Relaxed surfaces of RbNaLi6Si8O20 (C2/m)

Miller indices refer to the conventional cell with roughly a = 10.1 Å, b = 18.0 Å, c = 10.3 Å, beta = 107.1°. A slab's termination, or an adsorbate's site, needn't be the most stable one. Unless it was free, the lattice is the bulk crystal's, which may come from another functional.

A (001) slab (36 Li, 6 Na, 120 O, 6 Rb and 48 Si atoms), relaxed in r2SCAN+rVV10 with the first 76 atoms held:
216
Lattice="10.1243 0 0 -5.0621 9.0128 0 0 0 45.4626" pbc="T T F"
Na 4.557 0 17.691
Rb 2.035 4.535 17.804
Rb 7.097 4.477 17.804
Na 9.637 0 17.917
O 2.661 0 19.357
O 6.485 0 19.444
O 0.77 1.842 19.369
O 8.357 1.86 19.409
O -0.493 4.2 19.384
O 4.57 4.812 19.384
O 3.295 7.153 19.409
O 5.832 7.171 19.369
O 3.261 2.566 19.471
O 5.855 2.553 19.519
O -1.801 6.447 19.471
O 0.792 6.46 19.519
Si 2.22 1.442 20.047
Si -0.482 2.684 20.033
Si 4.58 6.329 20.033
Si -2.842 7.571 20.047
Si 6.916 1.455 20.105
Si 4.548 3.339 20.131
Si -0.514 5.674 20.131
Si 1.854 7.558 20.105
O 2.185 1.37 21.62
O -0.436 2.794 21.602
O 4.626 6.219 21.602
O -2.878 7.643 21.62
O 6.992 1.426 21.68
O 4.528 3.391 21.709
O -0.534 5.622 21.709
O 1.93 7.587 21.68
Li 3.247 0 22.687
Li 0.522 1.667 22.731
Li 5.584 2.158 22.731
Li 8.109 2.584 22.705
Li 0.522 4.227 22.731
Li 5.584 4.786 22.731
Li 3.047 6.429 22.705
Li 0.522 6.855 22.731
Li 5.584 7.346 22.731
Li 7.921 0 22.776
Li 3.058 2.584 22.758
Li -2.004 6.429 22.758
O 4.175 1.426 23.783
O 8.983 1.37 23.843
O 6.639 3.391 23.754
O 1.577 5.622 23.754
O -0.887 7.587 23.783
O 3.921 7.643 23.843
O 1.479 2.794 23.861
O 6.541 6.219 23.861
Si 6.619 3.339 25.332
Si 1.557 5.674 25.332
Si 8.947 1.442 25.416
Si 4.252 1.455 25.358
Si 1.526 2.684 25.429
Si -3.537 6.329 25.429
Si -0.811 7.558 25.358
Si 3.885 7.571 25.416
O 5.313 2.553 25.944
O 0.251 6.46 25.944
O 4.683 0 26.018
O 7.906 2.566 25.992
O 2.844 6.447 25.992
O 8.507 0 26.106
O 0.273 1.842 26.094
O 2.81 1.86 26.053
O 1.536 4.2 26.079
O 6.598 4.812 26.079
O -2.252 7.153 26.053
O 5.336 7.171 26.094
Na 1.53 0 27.546
Rb -0.992 4.535 27.658
Rb 4.07 4.477 27.658
Na 6.61 0 27.771
Rb 5.062 4.526 8.073
Na 2.528 0 8.852
O 3.833 1.96 9.507
O 2.574 4.257 9.502
O -2.567 4.756 9.497
O 0.444 9.006 9.478
O 9.687 0.004 9.581
O 1.338 1.87 9.594
O -1.175 2.545 9.637
O 6.337 2.512 9.573
O 1.183 6.464 9.598
O 3.795 6.501 9.64
O -3.823 7.051 9.56
O -1.328 7.143 9.55
Si 5.26 1.446 10.183
Si -0.128 1.47 10.25
Si 2.569 2.776 10.196
Si 7.631 3.281 10.238
Si 2.473 5.727 10.25
Si -2.532 6.234 10.198
Si 0.141 7.558 10.191
Si 4.88 7.553 10.257
O -0.067 1.43 11.828
O 5.221 1.39 11.756
O 2.619 2.864 11.764
O 7.59 3.338 11.818
O 2.479 5.664 11.83
O -2.492 6.14 11.766
O 0.114 7.644 11.767
O 4.958 7.574 11.831
Li 6.256 0.001 12.832
Li 0.825 0.001 12.929
Li 3.567 1.696 12.876
Li 8.631 2.134 12.869
Li 1.027 2.595 12.857
Li 6.111 2.588 12.892
Li 3.548 4.263 12.874
Li -1.504 4.742 12.868
Li 1.01 6.436 12.894
Li 6.059 6.413 12.864
Li 3.533 6.868 12.875
Li -1.53 7.309 12.876
O 7.214 1.426 13.932
O -0.452 3.378 13.902
O 4.584 5.631 13.903
O 2.125 7.592 13.93
O 1.912 1.37 13.979
O 4.532 2.807 14.006
O -0.559 6.201 14.006
O -3.181 7.635 13.983
Si 7.29 1.455 15.507
Si -0.463 3.33 15.48
Si 4.57 5.678 15.482
Si 2.203 7.558 15.504
Si 1.872 1.44 15.553
Si 4.568 2.69 15.574
Si -0.514 6.318 15.573
Si -3.216 7.566 15.556
O 8.366 2.536 16.1
O 0.836 2.569 16.129
O 3.261 6.458 16.092
O 5.855 6.456 16.137
O 1.419 0.001 16.242
O 3.323 1.831 16.232
O 5.857 1.88 16.205
O 4.556 4.205 16.228
O -0.492 4.804 16.227
O -1.773 7.151 16.236
O 0.761 7.156 16.198
O 2.642 9.009 16.168
O 7.878 1.862 29.226
O 6.597 4.209 29.235
O 1.549 4.808 29.235
O 2.782 7.182 29.23
O 4.686 9.011 29.221
O 3.463 0.004 29.294
O 5.344 1.857 29.264
O 0.25 2.557 29.325
O 5.269 6.444 29.334
O 0.248 7.133 29.258
O 2.845 2.555 29.371
O -2.26 6.477 29.362
Si -0.803 1.447 29.906
Si 6.62 2.695 29.889
Si 1.537 6.323 29.889
Si 4.234 7.573 29.91
Si 3.902 1.455 29.958
Si 1.535 3.335 29.981
Si 6.568 5.682 29.982
Si -1.185 7.557 29.956
O 3.981 1.421 31.533
O 9.286 1.378 31.48
O 6.665 2.812 31.457
O 1.573 6.206 31.457
O -1.109 7.587 31.531
O 4.193 7.643 31.483
O 1.521 3.382 31.56
O 6.557 5.635 31.561
Li 0.218 -0.001 32.534
Li 4.912 -0.001 32.631
Li 7.635 1.704 32.586
Li 2.572 2.145 32.588
Li 0.046 2.6 32.598
Li 5.095 2.577 32.569
Li 7.609 4.271 32.594
Li 2.557 4.75 32.588
Li -0.006 6.425 32.57
Li 5.078 6.418 32.606
Li -2.526 6.879 32.593
Li 2.538 7.317 32.586
O 1.147 1.439 33.632
O 3.627 3.349 33.632
O -1.485 5.675 33.645
O -3.952 7.583 33.634
O 5.991 1.368 33.696
O -1.528 2.873 33.696
O 3.486 6.149 33.699
O 0.884 7.623 33.707
Si 1.225 1.459 35.206
Si 3.632 3.285 35.213
Si -1.526 5.732 35.224
Si -3.891 7.543 35.213
Si 5.964 1.455 35.272
Si -1.487 2.779 35.264
Si 3.537 6.237 35.267
Si 0.846 7.567 35.279
O 2.31 2.512 35.823
O -2.844 6.468 35.825
O 7.433 1.87 35.912
O -0.196 1.962 35.903
O 4.922 2.549 35.865
O -0.232 6.5 35.889
O 4.767 7.143 35.869
O -3.582 9.008 35.881
O 5.661 0.007 35.985
O -1.452 4.257 35.965
O 3.531 4.756 35.96
O 2.273 7.052 35.956
Na 8.64 0 36.61
Rb 1.043 4.486 37.389
